Relaxed structures: Fm-3m TiN(100) on F-43m ScNiBi(110)

6 cells of TiN(100) on 2 of ScNiBi(110), with [011] along [001]; the film is strained by +3.5% and −2.4% in the plane and −0.1% along its normal. The learned potential PET-MAD placed the film on the substrate, for up to three pairs of terminations. DFT then relaxed up to 6 Å on each side of the interface, with the rest of the substrate held and the rest of the film rigid, and the same atoms of each slab alone.

The interface (22 Bi, 36 N, 22 Ni, 22 Sc and 36 Ti atoms), relaxed in r2SCAN+rVV10:
138
Lattice="0 6.1952 0 -8.7614 0 0 0 0 50.4" pbc="T T F"
Bi -8.761 3.163 7.561
Bi -4.38 3.163 7.561
Sc -4.384 0.108 7.868
Sc -0.003 0.108 7.868
Ni -6.57 1.647 7.939
Ni -2.189 1.647 7.939
Sc -6.569 3.093 9.885
Sc -2.188 3.093 9.885
Ni -4.38 4.637 9.929
Ni 0 4.637 9.929
Bi -6.574 6.178 9.966
Bi -2.193 6.178 9.966
Sc -4.381 0.001 12.131
Sc 0 0.001 12.131
Ni -6.57 1.552 12.137
Ni -2.189 1.552 12.137
Bi -4.381 3.099 12.118
Bi 0 3.099 12.118
Bi -6.571 0 14.302
Bi -2.19 0 14.302
Sc -6.571 3.098 14.302
Sc -2.19 3.098 14.302
Ni -4.381 4.646 14.302
Ni 0 4.646 14.302
Sc -4.381 0 16.493
Sc 0 0 16.493
Ni -6.571 1.549 16.493
Ni -2.19 1.549 16.493
Bi -4.381 3.098 16.493
Bi 0 3.098 16.493
Bi -6.571 0 18.683
Bi -2.19 0 18.683
Sc -6.571 3.098 18.683
Sc -2.19 3.098 18.683
Ni -4.381 4.646 18.683
Ni 0 4.646 18.683
Sc -4.381 0 20.873
Sc 0 0 20.873
Ni -6.571 1.549 20.873
Ni -2.19 1.549 20.873
Bi -4.381 3.098 20.873
Bi 0 3.098 20.873
Bi -6.571 0 23.064
Bi -2.19 0 23.064
Sc -6.571 3.098 23.064
Sc -2.19 3.098 23.064
Ni -4.381 4.646 23.064
Ni 0 4.646 23.064
Ni -2.191 1.55 25.236
Bi -4.382 3.091 25.242
Bi -0.001 3.091 25.243
Ni -6.572 1.531 25.262
Sc -8.742 6.194 25.27
Sc -4.402 6.194 25.27
Sc -6.573 3.059 27.413
Sc -2.192 3.112 27.431
Ni -4.377 4.649 27.396
Ni -0.007 4.649 27.397
Bi -2.192 6.186 27.424
Bi -6.573 6.152 27.557
Ni -2.194 1.556 29.564
Bi -8.723 3.085 29.563
Bi -4.424 3.086 29.563
Ni -6.573 1.438 29.709
Sc -4.176 6.145 29.831
Sc -0.213 6.144 29.832
Ti -2.199 1.361 32.114
N -3.7 5.987 32.1
N -0.699 5.987 32.101
N -6.581 5.954 32.171
Ti -8.011 1.413 32.314
Ti -5.149 1.413 32.314
N -6.58 2.912 32.303
Ti -8.023 4.399 32.327
Ti -5.139 4.4 32.327
Ti -2.2 4.378 32.315
N -3.64 2.884 32.358
N -0.759 2.885 32.358
N -8.035 1.33 34.334
N -5.126 1.33 34.334
N -2.2 1.315 34.297
N -8.046 4.442 34.344
N -5.116 4.442 34.344
N -2.2 4.446 34.311
Ti -6.581 5.985 34.338
Ti -3.657 6.003 34.299
Ti -0.743 6.003 34.299
Ti -6.581 2.89 34.393
Ti -3.645 2.861 34.381
Ti -0.755 2.862 34.381
Ti -8.042 1.324 36.432
Ti -5.119 1.325 36.432
Ti -8.045 4.438 36.435
Ti -5.116 4.438 36.435
Ti -2.2 4.438 36.418
Ti -2.2 1.316 36.454
N -6.58 2.884 36.487
N -3.658 2.877 36.484
N -0.741 2.877 36.484
N -6.58 5.977 36.464
N -3.657 5.98 36.453
N -0.742 5.98 36.453
N -8.04 1.331 38.546
N -5.119 1.331 38.546
N -2.199 1.331 38.546
N -8.04 4.429 38.546
N -5.119 4.429 38.546
N -2.199 4.429 38.546
Ti -6.581 2.881 38.573
Ti -3.661 2.881 38.573
Ti -0.74 2.881 38.573
Ti -6.581 5.979 38.573
Ti -3.661 5.979 38.573
Ti -0.74 5.979 38.573
Ti -8.041 1.33 40.651
Ti -5.121 1.33 40.651
Ti -2.2 1.33 40.651
N -6.579 2.879 40.67
N -3.659 2.879 40.67
N -0.738 2.879 40.67
Ti -8.041 4.428 40.651
Ti -5.121 4.428 40.651
Ti -2.2 4.428 40.651
N -6.579 5.977 40.67
N -3.659 5.977 40.67
N -0.738 5.977 40.67
Ti -6.58 2.879 42.645
Ti -3.659 2.879 42.645
Ti -0.739 2.879 42.645
Ti -6.58 5.976 42.645
Ti -3.659 5.976 42.645
Ti -0.739 5.976 42.645
N -8.039 1.332 42.818
N -5.118 1.332 42.818
N -2.197 1.332 42.818
N -8.039 4.429 42.818
N -5.118 4.429 42.818
N -2.197 4.429 42.818

The strained slab of Fm-3m TiN(100) alone (36 N and 36 Ti atoms), relaxed in r2SCAN+rVV10:
72
Lattice="0 6.1952 0 -8.7614 0 0 0 0 24" pbc="T T F"
N -6.582 2.863 6.694
N -3.662 2.863 6.694
N -0.741 2.862 6.694
N -6.582 5.96 6.694
N -3.662 5.96 6.694
N -0.741 5.96 6.694
Ti -8.042 1.313 6.859
Ti -5.122 1.314 6.859
Ti -2.201 1.313 6.859
Ti -8.043 4.411 6.859
Ti -5.122 4.412 6.859
Ti -2.202 4.411 6.859
N -8.043 1.314 8.829
N -5.122 1.314 8.829
N -2.202 1.314 8.829
N -8.042 4.412 8.829
N -5.122 4.412 8.829
N -2.201 4.412 8.829
Ti -6.582 2.863 8.868
Ti -3.662 2.863 8.868
Ti -0.741 2.863 8.868
Ti -6.582 5.96 8.868
Ti -3.662 5.96 8.868
Ti -0.741 5.96 8.868
Ti -8.042 1.314 10.919
Ti -5.122 1.314 10.92
Ti -2.201 1.314 10.919
Ti -8.042 4.412 10.92
Ti -5.122 4.412 10.92
Ti -2.201 4.412 10.92
N -6.582 2.863 10.973
N -3.662 2.863 10.973
N -0.741 2.863 10.973
N -6.582 5.96 10.973
N -3.662 5.961 10.973
N -0.741 5.96 10.973
N -8.041 1.314 13.042
N -5.121 1.314 13.042
N -2.2 1.314 13.042
N -8.041 4.411 13.042
N -5.121 4.411 13.042
N -2.2 4.411 13.042
Ti -6.583 2.864 13.069
Ti -3.662 2.864 13.069
Ti -0.742 2.864 13.069
Ti -6.583 5.961 13.069
Ti -3.662 5.961 13.069
Ti -0.742 5.961 13.069
Ti -8.043 1.313 15.146
Ti -5.122 1.313 15.146
Ti -2.202 1.313 15.146
Ti -8.043 4.41 15.146
Ti -5.122 4.41 15.146
Ti -2.202 4.41 15.146
N -6.581 2.862 15.165
N -3.66 2.862 15.165
N -0.74 2.862 15.165
N -6.581 5.96 15.165
N -3.66 5.96 15.165
N -0.74 5.96 15.165
Ti -6.581 2.861 17.14
Ti -3.661 2.861 17.14
Ti -0.74 2.861 17.14
Ti -6.581 5.959 17.14
Ti -3.661 5.959 17.14
Ti -0.74 5.959 17.14
N -8.04 1.315 17.314
N -5.12 1.315 17.314
N -2.199 1.315 17.314
N -8.04 4.412 17.314
N -5.12 4.412 17.314
N -2.199 4.412 17.314
